Relaxed structures: amorphous SiO2/HfO2 with an oxide layer of 50% Be and 50% Li

Each slab has the added oxide between SiO2 below and HfO2 above. Learned potentials melted, quenched and relaxed it. DFT then relaxed only its middle, for up to 12 steps.

A slab (Be4Hf24Li4O102Si24), relaxed in r2SCAN:
158
Lattice="10.5 0 0 0 10.5 0 0 0 28" pbc="T T F"
O 3.771 7.743 5.458
O 9.585 5.311 5.561
O 9.933 0.17 5.736
O 9.465 2.635 5.684
O 1.26 6.575 5.735
O 5.697 9.625 5.738
O 1.648 9.165 5.836
O 7.476 1.032 6.099
O 9.752 8.157 6.114
O 6.062 6.858 6.229
Si 2.315 7.725 6.154
Si 5.131 8.196 6.245
Si 10.224 6.617 6.299
O 4.958 1.707 6.435
Si 9.016 1.282 6.452
Si 9.757 3.975 6.489
Si 0.182 9.459 6.452
Si 6.038 0.501 6.561
O 5.662 4.224 6.803
O 0.708 3.971 7.206
Si 4.71 3.021 7.373
O 3.136 3.356 7.401
Si 5.891 5.716 7.403
O 8.655 4.036 7.678
O 2.402 7.455 7.764
O 4.741 8.423 7.816
O 9.818 6.382 7.871
O 0.458 9.829 8.027
O 6.136 0.165 8.121
O 9.345 1.273 8.073
Si 1.774 3.389 8.272
O 4.539 5.926 8.294
O 7.151 5.95 8.392
Si 8.667 5.42 8.512
Si 3.788 7.325 8.571
O 1.317 1.88 8.703
Si 0.189 0.711 8.861
O 5.104 2.772 8.917
O 1.574 4.396 9.505
Li 8.361 2.749 9.588
Si 6.275 0.408 9.731
O 9.376 4.902 9.877
O 7.456 1.334 10.06
O 3.606 7.519 10.131
O 0.159 0.467 10.431
Si 0.431 5.044 10.443
Si 4.941 2.868 10.515
O 6.244 9.546 10.625
O 4.86 1.176 10.814
O 0.927 6.518 10.865
O 6.331 3.436 11.118
O 3.693 3.644 11.072
O 8.75 9.585 11.278
O 2.95 9.953 11.521
Hf 2.446 8.053 11.639
O 8.897 6.851 11.656
Si 10.197 10.11 11.734
O 0.28 4.167 11.808
Be 10.351 7.158 11.928
O 0.502 8.673 11.903
Si 7.288 9.613 11.882
O 6.466 5.804 12.063
Si 3.858 0.576 12.186
Be 3.173 3.341 12.486
Si 6.515 4.244 12.507
Si 7.632 6.787 12.583
O 3.187 1.855 12.829
O 7.027 8.301 12.831
O 7.173 0.365 12.907
O 10.33 0.366 13.118
Si 0.724 4.757 13.232
O 5.176 3.901 13.428
O 7.815 3.874 13.366
O 0.365 6.348 13.384
O 4.741 10.375 13.373
O 2.278 4.271 13.472
O 2.717 7.617 13.495
Si 6.12 0.304 14.137
O 7.944 6.395 14.133
Be 0.173 9.991 14.295
O 0.052 4.062 14.553
O 5.951 1.771 14.799
O 9.785 8.729 14.781
Si 5.376 3.276 14.917
Hf 1.241 7.619 14.882
O 1.598 9.727 14.933
Hf 8.571 4.507 15.182
O 6.582 9.73 15.26
Hf 7.863 8.065 15.365
Hf 1.977 3.816 15.577
O 3.982 3.397 15.753
O 6.466 4.153 15.75
O 1.878 5.888 15.842
O 1.681 1.927 16.188
O 9.006 6.166 16.326
O 8.849 3.078 16.523
O 6.304 6.787 16.5
Hf 2.752 10.428 16.489
Be 6.188 5.18 16.945
O 1.017 7.973 16.939
O 4.319 1.102 17
O 3.986 8.845 17.024
Li 10.12 9.233 16.984
Li 5.591 10.147 16.979
O 8.335 8.598 17.197
O 1.227 4.11 17.513
O 4.782 4.963 17.711
Hf 1.145 6.198 17.837
O 1.404 0.06 17.894
Hf 4.665 7.106 17.87
Hf 1.059 2.12 18.142
Hf 4.541 2.852 18.07
O 7.4 4.886 18.071
Hf 8.107 6.834 18.137
Hf 8.077 3.048 18.339
O 6.337 2.134 18.631
O 2.788 6.823 18.756
Li 1.556 8.952 18.806
O 9.72 1.933 18.861
O 2.887 2.203 18.902
O 9.964 6.67 18.87
O 6.278 7.291 18.948
O 1.091 3.169 20.507
O 4.597 3.168 20.5
O 8.095 3.17 20.503
O 1.096 8.42 20.517
O 4.598 8.421 20.517
O 8.1 8.423 20.518
O 1.096 0.642 20.704
O 4.596 0.641 20.703
O 8.096 0.642 20.711
O 1.098 5.894 20.704
O 4.597 5.894 20.7
O 8.097 5.897 20.705
Hf 2.846 1.758 20.987
Hf 6.346 1.757 20.989
Hf 9.845 1.76 20.993
Hf 2.848 7.011 20.998
Hf 6.347 7.012 20.997
Hf 9.848 7.012 20.999
Hf 1.096 4.423 22.091
Hf 4.596 4.421 22.085
Hf 8.095 4.421 22.089
Hf 1.096 9.676 22.099
Hf 4.596 9.676 22.1
Hf 8.096 9.674 22.104
O 2.846 0.326 22.521
O 6.343 0.323 22.525
O 9.847 0.325 22.525
O 2.847 3.13 22.456
O 6.345 3.127 22.458
O 9.842 3.129 22.464
O 2.848 5.57 22.518
O 6.344 5.569 22.518
O 9.846 5.57 22.519
O 2.846 8.382 22.471
O 6.348 8.38 22.473
O 9.849 8.382 22.474

A slab (Be4Hf24Li4O102Si24), relaxed in r2SCAN:
158
Lattice="10.5 0 0 0 10.5 0 0 0 28" pbc="T T F"
O 0.125 0.099 5.42
O 0.422 7.996 5.477
O 2.744 9.601 5.627
O 8.546 9.056 5.723
O 8.246 1.367 5.844
Si 1.164 9.407 5.885
O 7.656 3.997 6.028
O 8.871 6.288 5.987
Si 9.131 0.048 6.126
Si 9.46 7.758 6.207
O 4.395 0.877 6.576
O 6.388 6.367 6.564
O 4.925 8.612 6.641
Si 7.792 2.586 6.834
Si 7.702 5.45 6.763
Si 3.871 9.848 6.811
O 3.899 6.18 7.284
Si 5.206 7.167 7.324
O 3.931 3.467 7.388
O 6.352 2.299 7.487
O 1.158 9.436 7.497
Si 4.771 2.083 7.62
O 9.624 7.905 7.843
O 9.299 10.493 7.756
O 8.867 2.793 8.045
Si 3.706 4.853 8.22
Si 10.282 9.322 8.303
O 7.91 5.144 8.368
O 3.472 9.816 8.399
O 2.251 5.004 8.918
O 5.641 7.363 8.889
O 4.45 1.598 9.133
Si 8.786 3.986 9.156
O 10.264 4.521 9.428
O 4.847 5.027 9.438
Li 1.965 8.271 9.36
Si 3.612 0.326 9.685
O 0.079 9.137 9.836
Si 1.081 5.263 9.996
O 2.057 0.53 10.139
O 0.986 6.85 10.055
Si 5.273 6.455 10.185
Be 10.275 7.7 10.432
O 8.09 3.481 10.487
O 3.908 6.839 11.039
O 4.362 10.195 10.972
O 9.1 7.111 11.133
O 6.495 6.815 11.175
O 1.409 4.617 11.441
Si 1.316 0.541 11.597
O 1.103 2.075 11.926
Si 7.797 7.551 11.907
O 8.385 1.369 12.004
Si 8.338 2.99 12.003
O 7.891 9.239 12.008
O 10.453 10.273 12.044
Si 0.85 3.555 12.529
Si 8.877 10.423 12.51
O 9.701 3.661 12.619
Si 3.573 7.07 12.628
Si 3.977 10.027 12.564
O 2.353 10.299 12.625
O 6.987 3.481 12.734
O 1.988 7.261 12.902
O 4.326 8.493 13.01
O 7.559 7.096 13.443
O 4.668 0.507 13.584
O 4.085 5.964 13.662
O 1.722 3.712 13.863
O 10.139 6.979 14.013
Li 0.797 10.089 14.029
O 9.102 10.407 14.129
Si 6.425 3.315 14.238
Si 1.18 7.237 14.33
Li 5.933 7.789 14.384
O 4.829 3.421 14.461
O 6.809 1.868 14.834
Hf 3.227 4.617 14.924
Hf 8.586 6.354 15.028
O 1.344 8.682 15.023
O 7.359 4.455 15.056
O 9.428 2.374 15.281
O 1.679 6.065 15.349
Hf 5.368 0.666 15.46
Si 9.449 0.789 15.467
O 6.179 9.421 15.604
Be 8.683 3.607 15.81
O 0.533 0.493 15.866
O 6.777 6.844 15.9
O 9.755 4.827 16.12
Li 0.858 2.455 16.321
Be 0.916 5.227 16.531
O 3.473 0.316 16.552
O 4.467 5.064 16.56
O 8.531 0.226 16.698
O 2.086 4.015 16.712
O 8.951 7.628 16.668
O 3.072 7.925 16.792
Hf 1.889 9.505 16.798
O 7.874 3.614 17.242
Hf 6.4 5.203 17.156
Hf 6.958 8.506 17.213
O 5.748 1.423 17.389
Be 6.764 2.552 18.011
O 0.344 5.801 18.082
O 0.288 9.291 18.147
O 10.396 2.332 18.152
Hf 3.615 4.062 18.235
O 5.903 6.888 18.159
O 5.633 3.739 18.34
O 5.403 9.308 18.295
Hf 9.519 4.194 18.358
Hf 4.051 7.639 18.43
Hf 4.276 0.52 18.456
Hf 9.416 0.611 18.45
Hf 9.775 7.531 18.471
O 8.261 5.782 18.835
O 8.216 9.099 18.848
O 3.09 2.198 18.869
O 3.076 5.835 18.937
O 2.884 9.416 18.874
O 7.905 1.948 18.987
O 4.091 0.504 20.546
O 4.09 7.504 20.548
O 9.343 0.506 20.558
O 4.091 4.011 20.551
O 9.342 4.008 20.559
O 9.343 7.503 20.558
O 1.564 0.504 20.744
O 6.815 0.506 20.748
O 1.561 4.008 20.739
O 6.816 4.006 20.748
O 1.561 7.502 20.744
O 6.815 7.506 20.751
Hf 2.68 2.257 21.026
Hf 7.933 2.256 21.039
Hf 2.681 5.756 21.031
Hf 7.933 5.758 21.042
Hf 2.679 9.254 21.028
Hf 7.931 9.256 21.04
Hf 0.098 0.504 22.139
Hf 5.341 0.504 22.133
Hf 0.099 4.005 22.14
Hf 5.345 4.006 22.136
Hf 0.096 7.503 22.142
Hf 5.34 7.505 22.137
O 4.048 2.257 22.5
O 9.303 2.256 22.513
O 4.047 5.764 22.509
O 9.3 5.761 22.519
O 4.048 9.257 22.501
O 9.304 9.257 22.512
O 1.246 2.258 22.555
O 6.489 2.256 22.56
O 1.245 5.751 22.562
O 6.489 5.754 22.564
O 1.246 9.252 22.561
O 6.49 9.256 22.564

A slab (Be4Hf24Li4O102Si24), relaxed in r2SCAN:
158
Lattice="10.5 0 0 0 10.5 0 0 0 27" pbc="T T F"
O 7.008 1.477 5.034
O 7.602 4.289 5.067
O 7.91 9.407 5.119
O 3.692 1.853 5.234
O 3.615 4.779 5.334
O 8.846 6.849 5.292
O 2.352 7.379 5.41
O 5.194 10.15 5.438
O 0.074 8.82 5.642
O 2.514 9.981 5.736
Si 6.789 10.482 5.678
Si 7.038 2.917 5.803
Si 9.007 8.393 5.845
Si 7.943 5.652 5.939
Si 3.836 0.393 5.988
Si 3.943 3.288 5.988
Si 1.629 8.667 6.13
Si 2.973 6.073 6.157
O 5.534 3.272 6.344
O 6.534 6.389 6.251
O 1.665 5.462 6.908
O 8.116 2.613 6.97
O 2.869 3.189 7.218
O 4.109 6.675 7.163
O 8.678 5.124 7.303
O 6.96 10.434 7.299
O 8.649 8.45 7.443
O 0.127 3.354 7.522
O 3.984 0.674 7.593
Si 5.672 6.67 7.583
Si 1.584 4.051 7.686
Si 9.042 3.619 7.817
O 1.655 8.47 7.756
Si 7.398 9.168 8.219
O 6.181 8.06 8.278
O 5.913 5.393 8.551
Si 3.03 0.975 9.032
O 2.067 2.25 9.128
O 1.467 4.743 9.223
Li 9.688 7.989 9.315
Si 2.151 8.581 9.3
O 8.686 3.566 9.386
O 2.08 10.182 9.399
Li 7.963 5.394 9.46
O 3.889 4.149 9.611
O 9.567 6.174 9.644
O 8.138 9.469 9.626
Be 2.56 3.494 10
Si 5.18 4.913 9.983
Si 0.577 5.924 10.032
O 1.094 7.531 9.984
O 3.56 8.143 9.961
O 3.918 1.135 10.417
O 8.305 1.404 10.671
Si 9.065 2.821 10.814
O 6.248 4.014 10.838
O 5.066 6.29 10.823
Si 8.173 10.356 11.038
O 0.072 2.63 11.107
Si 4.058 7.424 11.354
O 0.823 5.258 11.479
O 2.465 3.15 11.574
O 6.66 10.21 11.584
Si 3.207 1.701 11.801
Be 0.932 3.579 11.929
O 8.499 3.803 12.043
O 9.202 9.736 12.085
O 2.897 6.85 12.278
O 4.883 8.47 12.284
O 2.109 0.617 12.405
Si 6.865 3.988 12.354
Si 6.183 9.248 12.773
O 4.298 1.884 12.926
O 6.596 5.415 13.04
Be 5.678 1.578 13.289
O 6.713 2.664 13.27
Hf 1.447 5.953 13.274
O 0.107 7.315 13.42
O 7.283 8.292 13.436
O 0.553 3.946 13.466
Hf 9.389 8.746 13.887
O 5.754 10.474 13.883
Si 2.04 0.217 13.964
O 3.261 9.699 14.395
O 0.72 9.877 14.373
Hf 9.278 3.556 14.489
Hf 6.923 6.268 14.816
O 2.217 1.55 14.92
Li 1.709 3.483 14.886
O 2.496 5.316 14.884
Si 4.689 9.95 15.066
O 7.767 4.595 15.25
O 8.679 7.261 15.227
O 9.446 1.874 15.376
O 5.45 8.707 15.695
O 5.171 6.014 15.801
O 9.264 9.656 15.808
O 10.326 4.496 15.882
Be 0.475 9.625 15.965
O 4.464 0.638 16.177
Hf 3.409 5.39 16.592
O 0.585 8.157 16.607
Hf 2.603 1.503 16.877
O 2.136 3.401 16.928
O 1.035 0.294 16.985
O 3.193 7.461 16.958
Hf 9.284 0.863 17.121
O 7.33 1.131 17.128
Hf 8.988 7.853 17.143
O 7.138 7.07 17.324
Hf 5.255 7.641 17.44
Hf 0.317 4.299 17.688
Hf 5.635 0.79 17.905
O 1.867 5.624 17.978
Hf 1.568 7.502 18.13
O 4.356 2.257 18.16
O 9.891 2.557 18.194
O 9.912 6.219 18.18
O 4.715 5.856 18.296
O 4.848 9.481 18.288
O 9.349 9.526 18.277
Li 6.557 4.949 18.441
O 2.917 0.77 19.885
O 8.166 0.753 19.884
O 2.917 4.264 19.878
O 8.166 4.253 19.879
O 2.916 7.772 19.881
O 8.166 7.756 19.882
O 0.196 0.763 20.08
O 5.446 0.761 20.077
O 0.196 4.261 20.08
O 5.446 4.261 20.074
O 0.194 7.765 20.081
O 5.446 7.764 20.076
Hf 4.33 2.511 20.363
Hf 9.582 2.51 20.366
Hf 4.334 6.012 20.36
Hf 9.584 6.01 20.365
Hf 4.329 9.513 20.367
Hf 9.58 9.513 20.369
Hf 1.666 0.766 21.471
Hf 6.915 0.756 21.468
Hf 1.671 4.263 21.466
Hf 6.919 4.256 21.464
Hf 1.668 7.766 21.468
Hf 6.917 7.756 21.467
O 2.964 2.519 21.84
O 8.211 2.504 21.837
O 2.967 6.016 21.832
O 8.216 6 21.837
O 2.962 9.517 21.842
O 8.211 9.501 21.843
O 0.521 2.515 21.896
O 5.77 2.509 21.891
O 0.526 6.015 21.891
O 5.773 6.009 21.888
O 0.519 9.518 21.897
O 5.769 9.509 21.895

A slab (Be4Hf24Li4O102Si24), relaxed in r2SCAN:
158
Lattice="10.5 0 0 0 10.5 0 0 0 28" pbc="T T F"
O 0.666 5.363 5.436
O 9.705 2.914 5.518
O 2.442 7.147 5.806
O 10.183 0.298 5.945
O 4.953 0.424 5.876
O 7.594 1.298 5.956
O 0.193 8.203 6.042
O 2.316 9.972 6.043
Si 9.18 1.547 6.294
Si 10.303 4.247 6.251
O 4.221 5.457 6.284
Si 0.956 6.766 6.259
O 5.508 2.968 6.412
O 6.653 5.391 6.549
O 4.506 8.368 6.504
Si 0.749 9.684 6.508
Si 6.073 1.426 6.558
Si 3.874 9.891 6.579
O 9.153 5.271 6.71
Si 3.725 6.947 6.741
Si 5.353 4.503 6.929
O 0.578 3.699 7.573
Si 7.882 5.614 7.555
O 9.308 1.839 7.893
O 0.909 6.389 7.858
O 6.154 0.969 8.124
O 0.769 9.697 8.141
O 3.804 10.355 8.143
O 7.91 7.113 8.205
O 3.369 6.848 8.338
O 5.13 4.514 8.55
Si 10.492 2.656 8.668
O 7.689 4.542 8.776
O 1.204 1.643 9.046
Si 2.011 6.292 9.044
Si 4.909 0.551 9.093
Si 0.847 0.068 9.519
Li 4.685 7.857 9.54
O 2.195 4.86 9.76
Si 7.762 7.221 9.801
O 9.755 3.5 9.916
Si 5.708 5.035 10.008
O 6.204 6.634 9.968
O 5.38 9.695 9.96
O 1.599 7.404 10.108
O 7.989 8.772 10.075
O 4.495 1.641 10.17
Si 8.499 4.496 10.187
O 9.936 10.466 10.316
O 8.782 6.097 10.476
O 1.886 9.934 10.593
O 6.974 4.324 10.905
O 4.47 5.052 10.997
Si 8.687 9.829 11.123
Si 2.942 4.509 11.216
Si 2.128 8.441 11.221
O 3.755 8.309 11.328
Si 4.954 9.438 11.526
O 2.981 2.958 11.604
O 7.823 0.567 11.698
Si 4.258 1.917 12.041
O 4.381 0.231 12.246
O 6.159 8.592 12.186
O 5.656 2.696 12.304
O 2.307 5.495 12.305
Be 6.855 3.628 12.364
O 8.847 8.823 12.396
O 8.342 3.012 12.505
O 1.387 7.996 12.584
O 10.285 5.717 12.93
Si 8.174 1.479 13.057
Si 7.457 8.345 13.14
Si 1.239 6.379 13.175
O 7.684 6.872 13.716
O 3.913 2.088 13.779
O 6.764 4.428 13.781
O 9.415 0.896 13.867
Hf 8.806 4.971 14.062
O 6.915 1.319 14.158
O 7.163 9.137 14.495
Li 0.975 9.522 14.538
Hf 5.671 3.01 14.64
O 1.372 0.849 14.748
O 1.657 6.507 14.68
Be 6.825 0.022 15.066
O 9.483 3.463 15.078
Hf 10.256 1.724 15.569
Hf 2.921 1.785 15.567
O 9.187 6.026 15.691
Li 3.38 8.889 15.744
O 4.116 3.614 15.787
O 3.939 0.137 15.86
Hf 7.914 7.523 15.858
Be 1.482 7.063 16.088
O 1.49 8.638 16.202
O 1.292 3.045 16.304
O 6.498 3.106 16.498
O 6.52 10.458 16.512
O 8.881 8.99 16.568
Li 0.05 4.938 16.654
O 8.907 1.371 17.073
O 4.515 8.465 17.078
O 1.455 6.175 17.303
O 6.858 6.832 17.286
O 1.058 0.821 17.475
Hf 4.824 0.007 17.694
O 3.767 1.861 17.7
O 4.195 5.731 17.743
Hf 4.734 3.684 17.753
Be 2.646 5.494 17.85
Hf 1.201 9.419 18.006
Hf 8.043 10.198 17.984
Hf 7.837 2.851 18.15
Hf 1.221 2.676 18.295
Hf 5.3 7.328 18.343
O 9.936 3.587 18.476
O 6.734 1.312 18.609
O 2.7 4.087 18.631
O 3.011 9.706 18.737
O 6.437 4.208 18.758
O 6.326 9.249 18.758
O 9.873 9.63 18.791
O 1.179 2.832 20.378
O 4.681 2.829 20.373
O 8.18 2.833 20.372
O 1.187 8.082 20.359
O 4.681 8.081 20.37
O 8.181 8.083 20.363
O 1.185 0.112 20.556
O 4.686 0.108 20.569
O 8.183 0.11 20.563
O 1.187 5.357 20.562
O 4.684 5.357 20.563
O 8.184 5.36 20.561
Hf 2.933 9.494 20.848
Hf 9.934 9.498 20.842
Hf 2.935 4.241 20.856
Hf 6.434 4.243 20.852
Hf 9.933 4.245 20.857
Hf 6.434 9.495 20.854
Hf 1.187 6.834 21.946
Hf 8.185 6.833 21.948
Hf 1.183 1.577 21.957
Hf 4.685 1.58 21.958
Hf 8.184 1.581 21.956
Hf 4.685 6.828 21.953
O 2.933 2.873 22.332
O 6.432 2.874 22.327
O 9.927 2.877 22.334
O 2.928 8.126 22.323
O 6.437 8.123 22.326
O 9.935 8.128 22.313
O 2.93 0.431 22.377
O 6.437 0.431 22.384
O 9.936 0.433 22.374
O 2.936 5.683 22.378
O 6.435 5.681 22.376
O 9.936 5.688 22.376

A slab (Be4Hf24Li4O102Si24), relaxed in r2SCAN:
158
Lattice="10.5 0 0 0 10.5 0 0 0 28" pbc="T T F"
O 9.567 7.525 5.398
O 6.724 8.22 5.376
O 1.742 6.793 5.854
O 4.538 7.1 5.897
Si 8.147 7.855 6.166
Si 5.357 8.448 6.315
Si 0.199 6.823 6.376
O 7.968 3.675 6.546
O 10.166 5.298 6.626
Si 3.17 6.574 6.626
O 4.016 9.436 6.657
O 6.979 1.038 6.839
O 5.403 3.307 6.826
O 3.407 5.007 6.877
O 8.493 9.266 6.948
O 7.877 6.436 7.01
Si 6.842 2.643 7.174
Si 8.683 5.002 7.232
O 6.141 8.973 7.672
Si 7.304 10.127 7.659
Si 4.506 4.257 7.793
O 0.11 7.643 7.778
O 3.148 7.397 8.03
Si 3.329 9.028 8.105
O 1.824 9.548 8.355
O 5.345 5.358 8.706
O 6.963 2.756 8.784
O 3.683 3.305 8.804
O 8.854 4.557 8.805
Si 0.592 8.653 8.942
O 7.638 0.006 9.186
O 9.391 1.949 9.432
O 4.172 9.455 9.421
O 10.077 9.801 9.425
O 1.846 1.376 9.499
Si 8.342 3.212 9.558
Si 9 0.42 9.903
Si 2.794 2.576 9.959
O 1.127 7.859 10.235
Si 5.564 5.787 10.285
Be 1.299 0.612 10.62
O 1.83 3.678 10.618
O 7.079 6.249 10.602
Si 5.066 8.821 10.627
O 6.678 8.752 10.707
O 4.686 7.176 10.758
O 9.17 7.674 10.926
O 7.938 3.529 11.09
O 3.626 1.85 11.176
O 5.419 4.439 11.201
O 0.315 5.595 11.306
Si 0.152 7.178 11.329
Si 7.618 7.584 11.362
O 8.712 0.392 11.475
O 6.104 1.786 11.613
Si 6.506 3.356 11.834
Si 1.618 4.735 11.802
O 4.681 9.902 11.804
O 0.715 0.206 11.893
Si 4.722 1.038 12.017
O 2.911 5.53 12.205
Si 9.818 0.531 12.673
Li 3.929 6.897 12.666
O 0.491 7.731 12.805
O 7.591 7.647 12.968
O 9.891 2.079 13.167
O 1.142 4.059 13.224
O 6.525 3.596 13.439
O 4.534 1.26 13.624
Li 9.207 8.248 13.895
O 9.292 10.132 13.895
Si 0.567 2.775 14.027
Li 2.725 4.915 14.063
O 2.101 9.405 14.147
Li 5.539 5.149 14.159
O 5.35 7.076 14.192
Si 1.353 7.983 14.156
Be 6.654 7.965 14.17
O 1.808 1.798 14.311
O 2.534 6.903 14.457
Hf 3.038 0.446 15.015
Hf 5.792 2.377 14.952
O 4.176 3.87 15
Be 8.329 10.255 15.165
O 0.165 7.946 15.266
O 7.187 8.956 15.289
O 4.493 9.484 15.3
O 7.154 0.967 15.415
O 10.492 3.303 15.433
Hf 4.059 7.582 15.647
O 4.631 1.294 16.301
O 1.773 0.071 16.636
O 6.21 3.671 16.585
Hf 6.037 10.095 16.624
O 9.288 10.192 16.579
O 2.048 5.091 16.834
O 4.713 5.981 16.767
Hf 0.445 9.024 16.934
Hf 3.869 4.034 16.953
O 8.813 4.683 17.119
O 2.411 8.028 17.125
Hf 0.516 3.673 17.265
O 5.036 8.436 17.452
O 2.433 2.683 17.551
Si 7.475 3.819 17.599
O 7.927 2.378 18.053
O 0.054 7.373 18.114
Be 3.576 8.699 18.2
Hf 8.886 0.696 18.335
O 0.08 2.029 18.278
Hf 2.015 6.374 18.448
O 7.337 7.314 18.362
O 7.123 10.239 18.413
Hf 1.9 0.946 18.452
Hf 8.922 6.243 18.474
Hf 5.416 6.66 18.552
O 7.005 4.797 18.84
O 0.227 10.047 18.83
O 3.382 10.099 18.847
O 0.271 4.943 18.884
O 3.744 4.892 18.867
O 3.613 7.444 19.167
O 1.889 0.773 20.533
O 5.401 0.774 20.53
O 8.894 0.78 20.53
O 1.897 6.023 20.525
O 5.392 6.025 20.528
O 8.893 6.028 20.525
O 1.895 3.493 20.721
O 5.394 3.495 20.718
O 8.894 3.5 20.725
O 1.892 8.745 20.723
O 5.393 8.747 20.727
O 8.893 8.751 20.721
Hf 0.145 4.612 21.008
Hf 3.644 4.611 21.008
Hf 7.143 4.614 21.008
Hf 0.143 9.865 21.014
Hf 3.643 9.86 21.013
Hf 7.143 9.866 21.015
Hf 1.893 2.026 22.116
Hf 5.394 2.028 22.112
Hf 8.893 2.027 22.117
Hf 1.892 7.273 22.111
Hf 5.392 7.274 22.114
Hf 8.892 7.278 22.11
O 0.141 0.732 22.491
O 3.645 0.731 22.483
O 7.147 0.733 22.491
O 0.144 3.175 22.54
O 3.644 3.173 22.538
O 7.141 3.176 22.537
O 0.145 5.981 22.48
O 3.643 5.979 22.483
O 7.142 5.982 22.482
O 0.141 8.423 22.538
O 3.64 8.421 22.542
O 7.143 8.424 22.54

A slab (Be4Hf24Li4O102Si24), relaxed in r2SCAN:
158
Lattice="10.5 0 0 0 10.5 0 0 0 28" pbc="T T F"
O 8.241 4.316 5.395
O 5.349 4.508 5.527
O 0.232 5.026 5.514
O 10.277 2.437 5.916
O 2.716 5.594 5.928
O 0.695 7.567 5.984
Si 9.689 3.949 6.1
Si 6.854 4.629 6.209
O 0.072 10.287 6.163
Si 1.188 6.043 6.332
O 2.595 9.152 6.343
O 8.18 1.117 6.357
Si 3.985 4.705 6.453
O 5.634 1.477 6.576
Si 9.772 1.103 6.715
O 3.477 3.138 6.691
O 6.851 6.189 6.719
Si 0.996 9.025 6.651
O 5.046 8.304 7.156
Si 7.044 1.832 7.271
Si 4.295 1.884 7.389
O 6.988 3.467 7.361
Si 3.743 9.258 7.493
O 3.729 0.395 7.706
O 9.613 4.097 7.728
O 4.532 5.652 7.703
Si 5.669 6.847 7.659
O 0.929 5.877 7.943
O 0.747 9.041 8.262
O 9.845 1.242 8.366
O 7.288 1.22 8.768
O 4.702 2.615 8.773
Si 10.188 5.199 8.766
O 3.22 8.6 8.886
O 8.946 6.193 9.05
O 6.398 7.083 9.084
Li 6.552 3.568 9.297
Si 8.755 1.552 9.533
Si 1.73 8.666 9.514
Si 7.607 6.459 9.948
O 8.373 3.001 10.067
O 0.209 4.494 10.093
O 2.709 1.711 10.449
Si 4.058 2.612 10.376
O 6.97 5.044 10.406
O 1.383 7.349 10.392
O 1.767 9.844 10.567
O 9.473 0.811 10.779
O 3.672 4.046 10.994
Be 8.037 4.136 10.953
O 8.136 7.43 11.098
O 5.209 1.979 11.32
Si 2.336 0.502 11.485
Si 10.435 4.446 11.695
O 3.401 6.412 11.886
Si 1.85 6.828 11.868
O 8.877 4.767 12.072
Si 10.105 1.403 12.175
O 0.169 2.929 12.159
O 0.962 5.523 12.275
O 3.641 0.208 12.393
Si 3.883 4.926 12.4
O 1.05 0.678 12.497
Si 5.051 1.058 12.697
Si 8.357 7.826 12.667
O 6.345 0.178 12.84
O 5.431 4.836 12.755
O 8.659 9.362 12.758
Be 7.832 0.086 12.866
O 1.571 7.923 13.052
O 8.856 1.276 13.174
O 9.642 7.09 13.414
O 7.15 7.192 13.491
Hf 7.134 5.096 13.603
O 3.025 4.574 13.729
O 4.787 1.951 14.026
O 7.613 3.301 14.175
Si 0.444 7.602 14.205
Li 1.549 10.406 14.275
O 0.051 1.191 15.096
O 0.212 8.949 15.113
O 2.578 1.217 15.192
Hf 8.654 2.024 15.211
O 0.99 6.543 15.322
Be 1.298 2.018 15.361
O 6.757 5.58 15.418
Si 4.08 1.748 15.492
Li 7.304 7.375 15.453
Hf 2.357 4.971 15.601
O 1.012 3.46 15.752
Be 10.075 10.39 15.838
O 8.469 0.257 16.167
O 3.85 3.221 16.268
O 4.895 0.645 16.373
O 3.859 6.036 16.4
O 9.066 3.188 16.758
O 8.829 7.239 16.79
Hf 5.718 5.105 16.982
O 6.331 3.247 17.17
Hf 0.179 8.074 17.153
O 0.132 10.098 17.295
O 5.838 7.11 17.588
O 1.985 4.687 17.724
Hf 0.345 3.452 17.837
O 1.957 7.718 17.822
Hf 5.544 0.071 18.17
O 1.792 2.116 18.33
Hf 3.763 7.069 18.255
O 7.133 9.232 18.263
Hf 8.763 10.495 18.297
Hf 3.382 3.259 18.374
Hf 7.863 3.291 18.43
Hf 7.722 7.222 18.428
O 7.16 1.279 18.527
O 7.202 5.231 18.471
O 9.792 4.799 18.836
O 4.402 5.104 18.829
O 4.436 8.899 18.835
Li 1.815 0.292 18.933
O 4.481 1.636 18.906
O 9.658 1.832 18.855
O 9.579 8.536 18.883
O 3.177 3.428 20.494
O 8.426 3.422 20.494
O 3.175 6.923 20.494
O 8.425 6.926 20.494
O 3.175 10.422 20.492
O 8.425 10.424 20.495
O 0.456 3.423 20.69
O 5.704 3.423 20.692
O 0.454 6.919 20.691
O 5.704 6.925 20.689
O 0.452 10.422 20.69
O 5.705 10.424 20.691
Hf 4.593 1.673 20.975
Hf 9.841 1.673 20.976
Hf 4.59 5.174 20.977
Hf 9.841 5.171 20.977
Hf 4.59 8.674 20.976
Hf 9.84 8.67 20.976
Hf 1.929 3.422 22.08
Hf 7.178 3.423 22.081
Hf 1.928 6.92 22.08
Hf 7.177 6.923 22.079
Hf 1.927 10.421 22.077
Hf 7.179 10.423 22.081
O 3.225 1.674 22.445
O 8.472 5.174 22.449
O 0.783 1.673 22.503
O 6.033 1.673 22.506
O 8.475 1.676 22.452
O 0.781 5.171 22.507
O 3.224 5.176 22.452
O 6.031 5.175 22.504
O 0.784 8.671 22.5
O 3.225 8.673 22.451
O 6.034 8.676 22.503
O 8.476 8.673 22.452
